Relaxed crystal structures

GdRuO3 (Pnma), relaxed in r2SCAN:
{"group": "Pnma", "cell": {"a": 5.888, "b": 7.625, "c": 5.214}, "sites": [["Gd", "4c", 0.0783, 0.25, 0.4694], ["Ru", "4a", 0, 0, 0], ["O", "4c", 0.4499, 0.25, 0.621], ["O", "8d", 0.1922, 0.5556, 0.6794]]}

Gd2O3 (Pnma), relaxed in r2SCAN:
{"group": "Pnma", "cell": {"a": 6.008, "b": 8.594, "c": 5.754}, "sites": [["Gd", "4c", 0.0507, 0.25, 0.4806], ["Gd", "4a", 0, 0, 0], ["O", "4c", 0.4147, 0.25, 0.6543], ["O", "8d", 0.1874, 0.5825, 0.6842]]}

GdRhO3 (Pnma), relaxed in r2SCAN:
{"group": "Pnma", "cell": {"a": 5.788, "b": 7.657, "c": 5.274}, "sites": [["Gd", "4c", 0.0814, 0.25, 0.4719], ["Rh", "4a", 0, 0, 0], ["O", "4c", 0.4556, 0.25, 0.624], ["O", "8d", 0.1925, 0.558, 0.6797]]}

GdBO3 (Pnma), relaxed in r2SCAN:
{"group": "Pnma", "cell": {"a": 4.684, "b": 7.402, "c": 9.556}, "sites": [["Gd", "4c", 0.0092, 0.25, 0.6119], ["B", "4a", 0, 0, 0], ["O", "4c", 0.5239, 0.25, 0.666], ["O", "8d", 0.247, 0.5309, 0.5408]]}

GdBO3 (Pm-3m), relaxed in r2SCAN:
{"group": "Pm-3m", "cell": {"a": 3.496}, "sites": [["Gd", "1b", 0.5, 0.5, 0.5], ["B", "1a", 0, 0, 0], ["O", "3d", 0.5, 0, 0]]}

GdMoO3 (Pnma), relaxed in r2SCAN:
{"group": "Pnma", "cell": {"a": 5.862, "b": 7.842, "c": 5.407}, "sites": [["Gd", "4c", 0.0688, 0.25, 0.4788], ["Mo", "4a", 0, 0, 0], ["O", "4c", 0.44, 0.25, 0.6299], ["O", "8d", 0.1964, 0.5601, 0.6871]]}
